Relaxed structures from a DFT study of the Σ5 (430)/(100)[001] asymmetric tilt grain boundary in fcc Al

They can include metastable forms and reference structures, such as a clean host or a free molecule. Learned potentials proposed many of the starting structures, and made any amorphous part.

The cleaved cell (Al8), relaxed in r2SCAN:
8
Lattice="1.9973 1.9973 0 -1.9973 1.9973 0 0 0 28.9786" pbc="T T F"
Al 0.007 2.004 7.446
Al 0.007 0.007 9.477
Al 0.007 2.004 11.5
Al 0.007 0.007 13.504
Al 0.007 2.004 15.475
Al 0.007 0.007 17.479
Al 0.007 2.004 19.502
Al 0.007 0.007 21.533
